Relaxed structures from a DFT study of an ordered monolayer of the aminosilane C22H49NSi (O-H* + R-SiMe2(NMe2) → O-SiMe2R* + HNMe2, R = octadecyl) on α-quartz SiO2(0001) with 9.7 geminal silanols per nm²

They can include metastable forms, forms that only their symmetry keeps from distorting, and reference structures, such as a clean host or a free molecule. Many lattices were held, and may come from another functional. Learned potentials proposed many of the starting structures, and made any amorphous part.

A slab (40 C, 104 H, 60 O and 27 Si atoms), relaxed in rev-vdW-DF2 with the first 40 atoms held:
231
Lattice="6.4392 -11.153 0 8.2789 1.5933 0 0 0 54" pbc="T T F"
H 6.443 -10.45 1.009
O 6.738 -9.525 1
H 10.122 -7.263 1.009
O 10.417 -6.338 1
H 5.523 -5.67 1.009
O 5.818 -4.745 1
H 9.203 -2.483 1.009
O 9.497 -1.558 1
H 4.603 -0.89 1.009
O 4.898 0.035 1
H 8.474 -9.554 1.192
H 12.153 -6.367 1.192
H 7.554 -4.774 1.192
H 2.955 -3.181 1.192
H 6.634 0.006 1.192
O 9.381 -9.286 1.441
O 4.781 -7.693 1.441
O 8.461 -4.506 1.441
O 3.861 -2.913 1.441
O 7.541 0.274 1.441
Si 10.546 -10.185 2.098
Si 5.946 -8.591 2.098
Si 9.626 -5.405 2.098
Si 5.026 -3.812 2.098
Si 8.706 -0.625 2.098
O 11.517 -9.046 2.697
O 6.917 -7.453 2.697
O 10.597 -4.266 2.697
O 5.997 -2.673 2.697
O 1.398 -1.08 2.697
O 5.57 -9.615 3.291
O 9.25 -6.429 3.291
O 4.65 -4.835 3.291
O 8.33 -1.649 3.291
O 3.73 -0.056 3.291
Si 12.584 -8.82 3.89
Si 7.984 -7.227 3.89
Si 3.385 -5.634 3.89
Si 7.064 -2.447 3.89
Si 2.465 -0.854 3.89
O 8.477 -8.661 4.468
O 12.127 -5.48 4.48
O 7.57 -3.865 4.506
O 2.949 -2.285 4.495
O 6.636 0.917 4.517
O 11.862 -7.995 5.106
O 7.314 -6.402 5.119
O 10.979 -3.231 5.121
O 6.359 -1.614 5.106
O 1.792 -0.03 5.123
Si 8.188 -9.67 5.711
Si 11.812 -6.49 5.717
Si 7.263 -4.898 5.73
Si 2.643 -3.317 5.717
Si 6.333 -0.117 5.741
O 5.765 -4.688 6.328
O 9.436 -1.538 6.348
O 6.708 -9.453 6.355
O 10.373 -6.228 6.43
O 4.879 0.136 6.429
O 9.312 -9.39 6.858
O 4.664 -7.846 6.861
O 8.351 -4.657 6.925
O 3.747 -3.095 6.896
O 7.461 0.089 6.901
Si 6.003 -8.508 7.478
Si 5.078 -3.798 7.506
Si 8.767 -0.64 7.531
Si 10.61 -10.07 7.557
Si 9.654 -5.352 7.61
O 7.019 -7.338 7.952
O 6.141 -2.69 8.028
O 1.593 -1.15 8.028
O 11.677 -8.973 8.112
O 10.675 -4.239 8.221
O 5.624 -9.356 8.82
O 4.695 -4.713 8.798
O 8.369 -1.535 8.835
O 9.224 -6.266 8.889
O 3.704 0.227 8.859
Si 7.937 -7.179 9.302
Si 7.074 -2.395 9.341
Si 2.508 -0.77 9.323
Si 12.706 -8.728 9.36
Si 3.43 -5.518 9.44
O 8.564 -8.557 9.857
O 7.063 1.106 9.912
O 3.369 -1.987 9.996
H 8.105 -9.395 10.102
O 7.648 -3.671 10.143
H 2.999 -2.898 10.147
H 6.635 0.216 10.095
O 4.126 -6.806 10.181
H 7.258 -4.578 10.228
H 12.036 -6.127 10.268
H 5.217 -1.55 10.31
O 6.193 -1.377 10.313
H 0.547 -0.229 10.297
H 6.062 -6.544 10.391
O 7.028 -6.332 10.402
O 1.513 -0.008 10.401
O 2.725 -4.532 10.547
O 11.922 -7.948 10.57
H 4.263 0.499 11.557
H 9.46 -6.874 11.896
H 5.048 -4.732 12.097
Si 11.464 -8.379 12.153
Si 2.637 -4.444 12.25
H 5.916 0.394 12.239
H 1.856 -2.05 12.272
H 8.767 -1.611 12.259
C 4.95 0.912 12.314
H 6.158 -10.35 12.429
H 9.01 -8.524 12.353
H 9.212 -4.633 12.422
C 9.751 -7.729 12.518
H 10.855 -5.286 12.713
C 9.779 -1.424 12.658
H 4.706 -3.159 12.808
H 4.803 -8.242 12.909
C 10.188 -4.431 12.894
C 4.411 -4.225 12.851
C 12.777 -7.644 13.293
H 4.518 0.677 13.299
C 13.999 -8.564 13.428
H 1.824 0.135 13.467
H 9.697 -7.411 13.57
H 6.645 -5.581 13.567
H 13.664 -9.554 13.795
H 9.693 -1.333 13.756
H 7.273 -8.732 13.963
H 10.029 -4.362 13.982
C 4.75 -4.821 14.233
H 12.331 -7.462 14.29
H 4.275 -5.814 14.347
H 6.752 -3.998 14.34
C 6.835 -9.67 14.356
C 6.26 -4.987 14.42
C 7.908 -10.752 14.482
H 3.773 -0.918 14.483
H 8.457 -6.445 14.788
H 9.662 -9.56 14.913
H 0.991 -0.519 14.877
H 4.332 -4.186 15.039
H 6.066 -1.727 15.116
C 9.116 -10.417 15.352
H 6.417 -9.43 15.352
C 3.619 -0.463 15.482
H 5.456 0.678 15.506
H 8.714 -4.926 15.642
C 8.205 -5.905 15.719
C 6.694 -5.671 15.72
H 10.431 -7.526 15.776
H 6.167 -6.64 15.824
H 8.406 -2.617 15.856
C 5.919 -1.335 16.142
H 3.126 -1.249 16.088
C 4.978 -0.132 16.093
H 7.772 -0.22 16.177
H 8.79 -10.087 16.356
H 10.802 -5.954 16.49
H 12.587 -8.487 16.648
H 6.397 -5.056 16.592
C 10.298 -6.92 16.693
H 5.438 -2.154 16.714
H 10.637 -3.6 16.794
C 7.274 -1.014 16.768
C 8.801 -6.668 16.9
C 8.198 -2.226 16.872
H 8.278 -7.637 17.026
H 1.791 -2.745 17.02
H 4.839 0.273 17.113
H 12.984 -6.899 17.317
H 7.671 -3.041 17.409
H 6.549 -10.958 17.476
C 12.495 -7.864 17.559
C 9.513 -1.924 17.586
C 11.013 -7.618 17.849
H 8.644 -6.101 17.837
C 10.402 -3.152 17.779
H 7.116 -0.59 17.778
H 4.494 -6.208 17.876
H 4.027 -3.728 17.912
H 10.516 -8.585 18.061
H 6.925 -9.373 18.165
H 9.838 -3.924 18.34
H 2.353 -0.686 18.283
C 6.454 -10.349 18.396
C 3.426 -4.438 18.516
H 9.294 -1.478 18.576
C 13.251 -8.537 18.703
H 10.912 -7.01 18.769
C 4.263 -5.679 18.821
H 12.778 -9.512 18.932
H 6.629 -7.143 18.941
H 6.172 -4.669 18.947
H 9.167 -10.254 18.97
H 4.587 -1.577 19.028
C 2.266 -0.079 19.205
H 11.938 -4.79 19.427
H 3.195 -3.911 19.463
C 0.788 0.128 19.529
H 13.152 -7.926 19.622
C 5.565 -5.366 19.557
H 6.846 -2.487 19.713
H 4.975 0.021 19.679
H 8.603 0.742 19.753
C 6.396 -6.607 19.88
C 4.532 -0.959 19.946
H 8.787 -8.07 19.964
H 8.292 -5.577 20.028
H 7.252 -0.857 20.262
C 3.065 -0.751 20.321
H 7.13 -10.422 20.452
H 5.789 -7.307 20.488
H 5.333 -4.824 20.494
C 7.698 -6.298 20.621
C 6.833 -1.824 20.599
H 2.604 -1.728 20.57
C 8.532 -7.548 20.901
C 5.384 -1.605 21.037
H 3.001 -0.138 21.241
H 4.937 -2.574 21.333
H 8.756 -2.568 21.332
H 9.475 -7.305 21.416
H 7.977 -8.258 21.536
H 7.464 -5.786 21.572
C 7.725 -2.409 21.692
H 5.367 -0.969 21.944
H 7.341 -3.381 22.041
H 7.775 -1.737 22.565

A slab (20 H, 60 O and 25 Si atoms), relaxed in rev-vdW-DF2 with the first 40 atoms held:
105
Lattice="6.4392 -11.153 0 8.2789 1.5933 0 0 0 54" pbc="T T F"
H 6.443 -10.45 1.009
O 6.738 -9.525 1
H 10.122 -7.263 1.009
O 10.417 -6.338 1
H 5.523 -5.67 1.009
O 5.818 -4.745 1
H 9.203 -2.483 1.009
O 9.497 -1.558 1
H 4.603 -0.89 1.009
O 4.898 0.035 1
H 8.474 -9.554 1.192
H 12.153 -6.367 1.192
H 7.554 -4.774 1.192
H 2.955 -3.181 1.192
H 6.634 0.006 1.192
O 9.381 -9.286 1.441
O 4.781 -7.693 1.441
O 8.461 -4.506 1.441
O 3.861 -2.913 1.441
O 7.541 0.274 1.441
Si 10.546 -10.185 2.098
Si 5.946 -8.591 2.098
Si 9.626 -5.405 2.098
Si 5.026 -3.812 2.098
Si 8.706 -0.625 2.098
O 11.517 -9.046 2.697
O 6.917 -7.453 2.697
O 10.597 -4.266 2.697
O 5.997 -2.673 2.697
O 1.398 -1.08 2.697
O 5.57 -9.615 3.291
O 9.25 -6.429 3.291
O 4.65 -4.835 3.291
O 8.33 -1.649 3.291
O 3.73 -0.056 3.291
Si 12.584 -8.82 3.89
Si 7.984 -7.227 3.89
Si 3.385 -5.634 3.89
Si 7.064 -2.447 3.89
Si 2.465 -0.854 3.89
O 8.465 -8.657 4.491
O 12.14 -5.472 4.491
O 7.543 -3.878 4.49
O 2.944 -2.285 4.491
O 6.622 0.902 4.492
O 11.902 -7.997 5.12
O 7.301 -6.404 5.119
O 10.982 -3.217 5.12
O 6.383 -1.624 5.12
O 1.784 -0.031 5.12
Si 8.186 -9.678 5.729
Si 11.865 -6.492 5.73
Si 7.266 -4.899 5.728
Si 2.666 -3.305 5.729
Si 6.346 -0.119 5.731
O 6.724 -9.475 6.415
O 10.404 -6.289 6.42
O 5.805 -4.693 6.415
O 9.484 -1.507 6.416
O 4.884 0.083 6.418
O 9.326 -9.424 6.865
O 4.728 -7.829 6.864
O 8.407 -4.643 6.863
O 3.807 -3.049 6.865
O 7.486 0.136 6.867
Si 10.63 -10.113 7.542
Si 6.031 -8.52 7.54
Si 9.709 -5.332 7.542
Si 5.111 -3.738 7.541
Si 8.79 -0.553 7.542
O 11.714 -9.015 8.047
O 7.115 -7.422 8.046
O 10.791 -4.231 8.049
O 6.193 -2.639 8.048
O 1.594 -1.047 8.05
O 5.586 -9.336 8.879
O 9.263 -6.146 8.881
O 4.667 -4.556 8.879
O 8.347 -1.371 8.88
O 3.745 0.226 8.882
Si 12.607 -8.657 9.37
Si 8.006 -7.063 9.37
Si 3.409 -5.47 9.37
Si 7.087 -2.284 9.371
Si 2.489 -0.69 9.372
O 8.757 -8.31 10.108
O 4.156 -6.72 10.105
O 7.832 -3.535 10.107
O 3.24 -1.939 10.106
O 6.914 1.248 10.108
H 8.351 -9.197 10.294
H 12.029 -6.017 10.288
H 7.424 -4.423 10.289
H 2.833 -2.827 10.293
H 6.509 0.358 10.289
H 10.699 -7.946 10.38
O 11.667 -7.742 10.373
H 6.094 -6.358 10.378
O 7.062 -6.154 10.374
H 9.784 -3.167 10.386
O 10.752 -2.964 10.379
H 5.18 -1.573 10.381
O 6.148 -1.369 10.375
H 0.58 0.016 10.384
O 1.548 0.219 10.38
